Relaxed structures: F-43m AlSb(110) on C2/m As2Te3(201)

6 cells of AlSb(110) on 3 of As2Te3(201), with [001] along [010]; the film is strained by −1.5% and −2.1% in the plane and +1.4% along its normal. The learned potential PET-MAD placed the film on the substrate, for up to three pairs of terminations. DFT then relaxed up to 6 Å on each side of the interface, with the rest of the substrate held and the rest of the film rigid, and the same atoms of each slab alone.

The interface (66 Al, 48 As, 66 Sb and 72 Te atoms), relaxed in r2SCAN+rVV10:
252
Lattice="-12.0649 0 0 -6.0325 -12.8839 0 0 0 60.48" pbc="T T F"
Te -14.069 -12.171 7.267
Te -10.047 -12.171 7.267
Te -6.025 -12.171 7.267
Te -16.081 -8.785 7.825
Te -12.059 -8.785 7.825
Te -8.037 -8.785 7.825
Te -14.081 -5.152 8.525
Te -10.06 -5.152 8.525
Te -6.038 -5.152 8.525
As -12.053 -1.547 8.57
As -8.032 -1.547 8.57
As -4.01 -1.547 8.57
As -16.088 -11.185 9.11
As -12.067 -11.185 9.11
As -8.045 -11.185 9.11
As -14.078 -8.048 9.706
As -10.057 -8.048 9.706
As -6.035 -8.048 9.706
As -12.061 -4.759 10.307
As -8.04 -4.759 10.307
As -4.018 -4.759 10.307
Te -10.043 -1.137 10.313
Te -6.021 -1.137 10.313
Te -2 -1.137 10.313
Te -14.07 -10.426 11.001
Te -10.048 -10.426 11.001
Te -6.026 -10.426 11.001
Te -12.059 -7.056 11.594
Te -8.038 -7.056 11.594
Te -4.016 -7.056 11.594
Te -10.054 -3.829 12.914
Te -6.032 -3.829 12.914
Te -2.011 -3.829 12.914
Te -12.065 -0.462 13.557
Te -8.043 -0.462 13.557
Te -4.022 -0.462 13.557
As -14.076 -6.161 14.152
As -10.054 -6.161 14.152
As -6.032 -6.161 14.152
Te -16.087 -9.829 14.298
Te -12.065 -9.829 14.298
Te -8.043 -9.829 14.298
As -12.065 -2.903 14.835
As -8.043 -2.903 14.835
As -4.022 -2.903 14.835
As -16.087 -12.614 15.406
As -12.065 -12.614 15.406
As -8.043 -12.614 15.406
Te -12.065 -5.688 15.943
Te -8.043 -5.688 15.943
Te -4.022 -5.688 15.943
As -14.076 -9.356 16.089
As -10.054 -9.356 16.089
As -6.032 -9.356 16.089
Te -10.054 -2.171 16.684
Te -6.032 -2.171 16.684
Te -2.011 -2.171 16.684
Te -14.076 -11.688 17.327
Te -10.054 -11.688 17.327
Te -6.032 -11.688 17.327
Te -12.065 -8.456 18.595
Te -8.043 -8.456 18.595
Te -4.022 -8.456 18.595
Te -14.076 -5.089 19.238
Te -10.054 -5.089 19.238
Te -6.032 -5.089 19.238
As -16.087 -10.788 19.833
As -12.065 -10.788 19.833
As -8.043 -10.788 19.833
Te -12.065 -1.572 19.979
Te -8.043 -1.572 19.979
Te -4.022 -1.572 19.979
As -14.076 -7.53 20.516
As -10.054 -7.53 20.516
As -6.032 -7.53 20.516
As -12.065 -4.357 21.087
As -8.043 -4.357 21.087
As -4.022 -4.357 21.087
Te -14.076 -10.315 21.624
Te -10.054 -10.315 21.624
Te -6.032 -10.315 21.624
As -10.054 -1.099 21.77
As -6.032 -1.099 21.77
As -2.011 -1.099 21.77
Te -12.065 -6.798 22.365
Te -8.043 -6.798 22.365
Te -4.022 -6.798 22.365
Te -10.054 -3.431 23.008
Te -6.032 -3.431 23.008
Te -2.011 -3.431 23.008
Te -12.017 -0.219 24.336
Te -3.958 -0.227 24.296
Te -8.119 -0.277 24.354
Te -12.105 -9.702 24.92
Te -7.995 -9.757 24.997
Te -16.049 -9.813 25.122
Te -5.971 -6.315 25.442
As -12.055 -2.626 25.464
Te -10.165 -6.151 25.592
As -7.992 -2.657 25.58
Te -14.109 -6.238 25.657
As -4.033 -3.033 25.909
As -11.86 -12.248 26.012
As -16.018 -12.328 26.128
As -8.17 -12.322 26.21
As -10.068 -9.095 26.553
As -6.075 -9.18 27.093
As -14.148 -9.014 27.117
As -7.956 -5.543 27.077
As -4.094 -5.283 27.102
Te -10.054 -2.278 27.276
As -12.136 -5.616 27.395
Te -1.955 -2.166 27.381
Te -6.043 -2.135 27.442
Te -10.113 -11.455 27.93
Te -13.879 -11.514 28.149
Te -6.258 -11.529 28.49
Te -7.994 -7.722 28.557
Te -4.131 -8.176 28.833
Te -12.067 -7.79 28.912
Sb -9.629 -5.042 30.635
Sb -3.279 -5.04 30.578
Sb -3.372 -0.79 30.612
Sb -9.656 -0.89 30.674
Al -14.109 -11.688 30.872
Al -7.807 -11.533 30.877
Sb -9.518 -9.52 30.913
Al -13.646 -7.04 31.02
Sb -15.148 -9.265 31.188
Al -8.23 -7.221 31.214
Al -8.243 -2.966 31.392
Al -2.078 -2.892 31.424
Al -4.618 -5.074 32.921
Sb -12.402 -11.559 32.986
Sb -6.3 -7.136 33.037
Sb -6.198 -2.927 33.049
Al -4.68 -0.735 32.951
Sb -6.272 -11.542 33.059
Al -10.697 -5.028 33.08
Al -10.712 -0.766 33.106
Al -10.799 -9.45 33.176
Al -4.861 -9.329 33.174
Sb -12.194 -7.196 33.206
Sb -12.261 -2.903 33.228
Al -13.789 -11.529 35.279
Al -7.748 -11.53 35.288
Sb -15.318 -9.358 35.3
Sb -9.268 -9.374 35.333
Al -13.796 -7.189 35.315
Al -7.744 -7.197 35.291
Sb -3.296 -5.067 35.26
Sb -9.256 -5.04 35.312
Al -7.691 -2.921 35.283
Sb -9.263 -0.795 35.321
Sb -3.306 -0.757 35.261
Al -1.774 -2.911 35.351
Sb -12.303 -11.507 37.506
Sb -6.271 -11.507 37.506
Al -10.766 -9.36 37.506
Al -4.734 -9.36 37.506
Sb -12.303 -7.212 37.506
Sb -6.271 -7.212 37.506
Al -10.766 -5.065 37.506
Al -4.734 -5.065 37.506
Sb -12.303 -2.918 37.506
Sb -6.271 -2.918 37.506
Al -10.766 -0.77 37.506
Al -4.734 -0.77 37.506
Al -13.782 -11.507 39.716
Al -7.75 -11.507 39.716
Sb -15.319 -9.36 39.716
Sb -9.287 -9.36 39.716
Al -13.782 -7.212 39.716
Al -7.75 -7.212 39.716
Sb -9.287 -5.065 39.716
Sb -3.254 -5.065 39.716
Al -7.75 -2.918 39.716
Al -1.717 -2.918 39.716
Sb -9.287 -0.77 39.716
Sb -3.254 -0.77 39.716
Sb -12.303 -11.507 41.926
Sb -6.271 -11.507 41.926
Al -10.766 -9.36 41.926
Al -4.734 -9.36 41.926
Sb -12.303 -7.212 41.926
Sb -6.271 -7.212 41.926
Al -10.766 -5.065 41.926
Al -4.734 -5.065 41.926
Sb -12.303 -2.918 41.926
Sb -6.271 -2.918 41.926
Al -10.766 -0.77 41.926
Al -4.734 -0.77 41.926
Al -13.782 -11.507 44.136
Al -7.75 -11.507 44.136
Sb -15.319 -9.36 44.136
Sb -9.287 -9.36 44.136
Al -13.782 -7.212 44.136
Al -7.75 -7.212 44.136
Sb -9.287 -5.065 44.136
Sb -3.254 -5.065 44.136
Al -7.75 -2.918 44.136
Al -1.717 -2.918 44.136
Sb -9.287 -0.77 44.136
Sb -3.254 -0.77 44.136
Sb -12.303 -11.507 46.346
Sb -6.271 -11.507 46.346
Al -10.766 -9.36 46.346
Al -4.734 -9.36 46.346
Sb -12.303 -7.212 46.346
Sb -6.271 -7.212 46.346
Al -10.766 -5.065 46.346
Al -4.734 -5.065 46.346
Sb -12.303 -2.918 46.346
Sb -6.271 -2.918 46.346
Al -10.766 -0.77 46.346
Al -4.734 -0.77 46.346
Al -13.809 -11.502 48.524
Al -7.776 -11.502 48.524
Al -13.809 -7.208 48.524
Al -7.776 -7.208 48.524
Al -7.776 -2.913 48.524
Al -1.744 -2.913 48.524
Sb -15.349 -9.355 48.581
Sb -9.317 -9.355 48.581
Sb -9.317 -5.06 48.581
Sb -3.284 -5.06 48.581
Sb -9.317 -0.765 48.581
Sb -3.284 -0.765 48.581
Sb -12.29 -11.506 50.703
Sb -6.258 -11.506 50.703
Sb -12.29 -7.211 50.703
Sb -6.258 -7.211 50.703
Sb -12.29 -2.916 50.703
Sb -6.258 -2.916 50.703
Al -10.737 -9.358 50.867
Al -4.705 -9.358 50.867
Al -10.737 -5.063 50.867
Al -4.705 -5.063 50.867
Al -10.737 -0.769 50.867
Al -4.705 -0.769 50.867
Al -14.285 -11.502 52.409
Al -8.252 -11.502 52.409
Al -14.285 -7.207 52.409
Al -8.252 -7.207 52.409
Al -8.252 -2.912 52.409
Al -2.22 -2.912 52.409
Sb -15.534 -9.356 53.239
Sb -9.502 -9.356 53.239
Sb -9.502 -5.062 53.239
Sb -3.469 -5.062 53.239
Sb -9.502 -0.767 53.239
Sb -3.469 -0.767 53.239

The strained slab of F-43m AlSb(110) alone (66 Al and 66 Sb atoms), relaxed in r2SCAN+rVV10:
132
Lattice="-12.0649 0 0 -6.0325 -12.8839 0 0 0 35.84" pbc="T T F"
Sb -15.555 -9.359 6.595
Sb -9.523 -9.359 6.594
Sb -9.522 -5.065 6.595
Sb -3.49 -5.064 6.595
Sb -9.523 -0.77 6.595
Sb -3.49 -0.769 6.594
Al -14.284 -11.506 7.412
Al -8.252 -11.506 7.412
Al -14.284 -7.212 7.412
Al -8.252 -7.212 7.412
Al -8.251 -2.917 7.412
Al -2.219 -2.916 7.412
Al -10.747 -9.36 8.98
Al -4.715 -9.361 8.98
Al -10.747 -5.066 8.98
Al -4.715 -5.066 8.98
Al -10.747 -0.771 8.98
Al -4.715 -0.771 8.98
Sb -12.297 -11.508 9.129
Sb -6.265 -11.508 9.129
Sb -12.297 -7.213 9.129
Sb -6.265 -7.213 9.129
Sb -12.298 -2.919 9.13
Sb -6.265 -2.919 9.13
Al -13.813 -11.509 11.32
Al -7.781 -11.509 11.32
Sb -15.359 -9.362 11.264
Sb -9.327 -9.362 11.264
Al -13.813 -7.214 11.32
Al -7.781 -7.214 11.32
Sb -9.327 -5.067 11.264
Sb -3.294 -5.067 11.264
Al -7.781 -2.92 11.32
Al -1.748 -2.92 11.32
Sb -9.327 -0.773 11.264
Sb -3.294 -0.773 11.263
Sb -12.317 -11.511 13.499
Sb -6.284 -11.511 13.499
Al -10.78 -9.364 13.5
Al -4.747 -9.364 13.5
Sb -12.317 -7.217 13.499
Sb -6.284 -7.217 13.499
Al -10.78 -5.069 13.5
Al -4.747 -5.069 13.5
Sb -12.317 -2.922 13.499
Sb -6.284 -2.922 13.499
Al -10.78 -0.775 13.5
Al -4.747 -0.775 13.5
Al -13.796 -11.511 15.71
Al -7.763 -11.511 15.71
Sb -15.333 -9.364 15.71
Sb -9.3 -9.364 15.71
Al -13.796 -7.217 15.71
Al -7.763 -7.217 15.71
Sb -9.3 -5.069 15.71
Sb -3.268 -5.069 15.71
Al -7.763 -2.922 15.71
Al -1.731 -2.922 15.71
Sb -9.3 -0.775 15.71
Sb -3.268 -0.775 15.71
Sb -12.317 -11.511 17.92
Sb -6.284 -11.511 17.92
Al -10.78 -9.364 17.92
Al -4.747 -9.364 17.92
Sb -12.317 -7.217 17.92
Sb -6.284 -7.217 17.92
Al -10.78 -5.069 17.92
Al -4.747 -5.069 17.92
Sb -12.317 -2.922 17.92
Sb -6.284 -2.922 17.92
Al -10.78 -0.775 17.92
Al -4.747 -0.775 17.92
Al -13.796 -11.511 20.13
Al -7.763 -11.511 20.13
Sb -15.333 -9.364 20.13
Sb -9.3 -9.364 20.13
Al -13.796 -7.217 20.13
Al -7.763 -7.217 20.13
Sb -9.3 -5.069 20.13
Sb -3.268 -5.069 20.13
Al -7.763 -2.922 20.13
Al -1.731 -2.922 20.13
Sb -9.3 -0.775 20.13
Sb -3.268 -0.775 20.13
Sb -12.317 -11.511 22.34
Sb -6.284 -11.511 22.34
Al -10.78 -9.364 22.34
Al -4.747 -9.364 22.34
Sb -12.317 -7.217 22.34
Sb -6.284 -7.217 22.34
Al -10.78 -5.069 22.34
Al -4.747 -5.069 22.34
Sb -12.317 -2.922 22.34
Sb -6.284 -2.922 22.34
Al -10.78 -0.775 22.34
Al -4.747 -0.775 22.34
Al -13.822 -11.507 24.517
Al -7.79 -11.507 24.517
Al -13.822 -7.212 24.517
Al -7.79 -7.212 24.517
Al -7.79 -2.917 24.517
Al -1.757 -2.917 24.517
Sb -15.363 -9.359 24.575
Sb -9.33 -9.359 24.575
Sb -9.33 -5.064 24.575
Sb -3.298 -5.064 24.575
Sb -9.33 -0.77 24.575
Sb -3.298 -0.77 24.575
Sb -12.304 -11.51 26.697
Sb -6.271 -11.51 26.697
Sb -12.304 -7.216 26.697
Sb -6.271 -7.216 26.697
Sb -12.304 -2.921 26.697
Sb -6.271 -2.921 26.697
Al -10.751 -9.362 26.86
Al -4.718 -9.362 26.86
Al -10.751 -5.068 26.86
Al -4.718 -5.068 26.86
Al -10.751 -0.773 26.86
Al -4.718 -0.773 26.86
Al -14.298 -11.506 28.403
Al -8.266 -11.506 28.403
Al -14.298 -7.211 28.403
Al -8.266 -7.211 28.403
Al -8.266 -2.917 28.403
Al -2.233 -2.917 28.403
Sb -15.548 -9.361 29.233
Sb -9.515 -9.361 29.233
Sb -9.515 -5.066 29.233
Sb -3.483 -5.066 29.233
Sb -9.515 -0.771 29.233
Sb -3.483 -0.771 29.233
